Relaxed surfaces of Sr2Ru3O8 (C2/m)

Miller indices refer to the conventional cell with roughly a = 11.5 Å, b = 6.4 Å, c = 5.3 Å, beta = 110.6°. A slab's termination, or an adsorbate's site, needn't be the most stable one. Unless it was free, the lattice is the bulk crystal's, which may come from another functional.

A (100) slab with H added as an adsorbate (HO64Ru24Sr16, net moment 1 μB), relaxed in r2SCAN with the first 52 atoms held:
105
Lattice="10.5446 0 0 -0.0006 12.6906 0 0 0 25.4974" pbc="T T F"
Sr 3.239 0 6.86
Sr 8.511 0 6.86
Sr 3.237 6.344 6.867
Sr 8.51 6.344 6.867
O 0.156 6.345 7.6
O 5.428 6.345 7.6
O 0.151 12.689 7.609
O 5.423 12.689 7.609
O 2.264 1.823 7.784
O 7.537 1.823 7.784
O 4.982 3.169 7.825
O 10.254 3.169 7.825
O 2.263 4.512 7.776
O 7.536 4.512 7.776
O 2.265 8.176 7.776
O 7.537 8.176 7.776
O 4.984 9.519 7.826
O 10.256 9.519 7.826
O 2.266 10.866 7.785
O 7.539 10.866 7.785
Ru 0.623 1.562 8.773
Ru 5.896 1.562 8.773
Ru 3.257 3.171 8.813
Ru 8.53 3.171 8.813
Ru 0.624 4.781 8.766
Ru 5.896 4.781 8.766
Ru 0.625 7.908 8.767
Ru 5.898 7.908 8.767
Ru 3.259 9.517 8.813
Ru 8.531 9.517 8.813
Ru 0.624 11.127 8.773
Ru 5.897 11.127 8.773
O 1.214 -0.001 9.844
O 6.487 -0.001 9.844
O 4.253 1.771 9.844
O 9.526 1.771 9.844
O 1.459 3.173 9.805
O 6.732 3.173 9.805
O 4.253 4.579 9.837
O 9.525 4.579 9.837
O 1.22 6.344 9.832
O 6.493 6.344 9.832
O 4.255 8.111 9.838
O 9.527 8.111 9.838
O 1.461 9.515 9.806
O 6.733 9.515 9.806
O 4.255 10.918 9.845
O 9.527 10.918 9.845
Sr 3.226 6.346 11.199
Sr 8.498 6.346 11.199
Sr 3.227 12.689 11.199
Sr 8.499 12.689 11.199
Sr 5.283 3.165 11.809
Sr 10.514 3.184 11.818
Sr 0.014 9.523 11.763
Sr 5.311 9.486 11.802
O 7.383 3.185 13.045
O 4.238 11.264 13.013
O 9.536 1.332 13.146
O 4.162 1.421 13.109
O 4.225 4.955 13.088
O 4.198 7.76 13.108
O 7.017 12.643 13.143
O 1.979 3.202 13.153
O 9.561 5.022 13.163
O 1.762 6.375 13.242
O 7.063 6.357 13.163
O 7.316 9.53 13.165
O 9.588 7.882 13.348
O 1.781 12.678 13.321
O 1.786 9.559 13.436
O 9.631 11.197 13.406
Ru 5.224 6.335 14.123
Ru 5.15 12.661 14.125
Ru 7.847 1.589 14.165
Ru 2.608 1.666 14.24
Ru 2.611 4.747 14.223
Ru 7.891 4.742 14.183
Ru 10.523 0.059 14.274
Ru 0.009 6.359 14.284
Ru 2.648 7.974 14.309
Ru 7.831 7.955 14.264
Ru 2.769 11.15 14.297
Ru 7.81 11.094 14.271
O 6.16 1.363 15.054
O 6.215 4.952 15.116
O 8.742 0.065 15.201
O 0.979 4.932 15.235
O 3.557 6.333 15.161
O 8.766 6.337 15.199
O 6.168 7.655 15.184
O 6.149 11.339 15.171
O 3.519 0.156 15.301
O 0.927 1.429 15.282
O 8.297 3.15 15.342
Sr 10.495 9.563 15.28
O 3.164 3.211 15.356
O 1.083 7.577 15.391
O 3.323 9.537 15.369
O 8.136 9.519 15.5
O 1.148 11.54 15.632
H 1.563 12.254 16.133
Sr 5.323 3.151 16.171
Sr 10.425 3.229 16.218
Sr 5.464 9.5 16.306

A (100) slab with H added as an adsorbate (HO64Ru24Sr16, net moment 1 μB), relaxed in r2SCAN with the first 52 atoms held:
105
Lattice="10.5446 0 0 -0.0006 12.6906 0 0 0 25.4974" pbc="T T F"
Sr 3.239 0 6.86
Sr 8.511 0 6.86
Sr 3.237 6.344 6.867
Sr 8.51 6.344 6.867
O 0.156 6.345 7.6
O 5.428 6.345 7.6
O 0.151 12.689 7.609
O 5.423 12.689 7.609
O 2.264 1.823 7.784
O 7.537 1.823 7.784
O 4.982 3.169 7.825
O 10.254 3.169 7.825
O 2.263 4.512 7.776
O 7.536 4.512 7.776
O 2.265 8.176 7.776
O 7.537 8.176 7.776
O 4.984 9.519 7.826
O 10.256 9.519 7.826
O 2.266 10.866 7.785
O 7.539 10.866 7.785
Ru 0.623 1.562 8.773
Ru 5.896 1.562 8.773
Ru 3.257 3.171 8.813
Ru 8.53 3.171 8.813
Ru 0.624 4.781 8.766
Ru 5.896 4.781 8.766
Ru 0.625 7.908 8.767
Ru 5.898 7.908 8.767
Ru 3.259 9.517 8.813
Ru 8.531 9.517 8.813
Ru 0.624 11.127 8.773
Ru 5.897 11.127 8.773
O 1.214 -0.001 9.844
O 6.487 -0.001 9.844
O 4.253 1.771 9.844
O 9.526 1.771 9.844
O 1.459 3.173 9.805
O 6.732 3.173 9.805
O 4.253 4.579 9.837
O 9.525 4.579 9.837
O 1.22 6.344 9.832
O 6.493 6.344 9.832
O 4.255 8.111 9.838
O 9.527 8.111 9.838
O 1.461 9.515 9.806
O 6.733 9.515 9.806
O 4.255 10.918 9.845
O 9.527 10.918 9.845
Sr 3.226 6.346 11.199
Sr 8.498 6.346 11.199
Sr 3.227 12.689 11.199
Sr 8.499 12.689 11.199
Sr 0.002 3.18 11.793
Sr 5.271 3.189 11.829
Sr 5.254 9.504 11.752
Sr 10.508 9.513 11.796
O 4.268 1.333 13.121
O 9.518 1.382 13.072
O 2.095 3.19 13.079
O 7.351 3.176 13.076
O 4.246 5.007 13.141
O 9.536 4.967 13.094
O 9.48 7.763 13.144
O 9.455 11.27 13.13
O 1.767 0.027 13.153
O 7.019 0.01 13.209
O 7.057 6.346 13.229
O 1.783 6.362 13.175
O 1.939 9.545 13.18
O 4.268 11.161 13.331
O 4.263 7.903 13.404
O 7.044 9.512 13.389
Ru 10.486 0.03 14.128
Ru 10.502 6.335 14.145
Ru 5.258 0.011 14.239
Ru 2.62 1.612 14.187
Ru 7.891 1.629 14.183
Ru 2.621 4.715 14.177
Ru 7.901 4.72 14.202
Ru 2.492 8.018 14.247
Ru 5.284 6.339 14.282
Ru 7.878 7.923 14.323
Ru 2.517 11.12 14.261
Ru 7.878 11.102 14.292
O 0.947 1.421 15.119
O 3.481 0.016 15.181
O 8.805 0.029 15.156
O 6.239 1.458 15.153
O 0.956 4.947 15.153
O 6.258 4.875 15.178
O 8.825 6.306 15.175
O 0.871 11.424 15.217
O 3.115 3.168 15.35
O 8.441 3.157 15.322
O 3.397 6.373 15.32
O 0.882 7.655 15.253
Sr 5.169 9.516 15.29
O 6.363 7.558 15.435
O 8.464 9.539 15.394
O 6.313 11.51 15.363
O 2.808 9.561 15.502
Sr 0.013 3.175 16.201
Sr 5.254 3.152 16.234
Sr 0.078 9.549 16.234
H 3.264 6.369 16.271
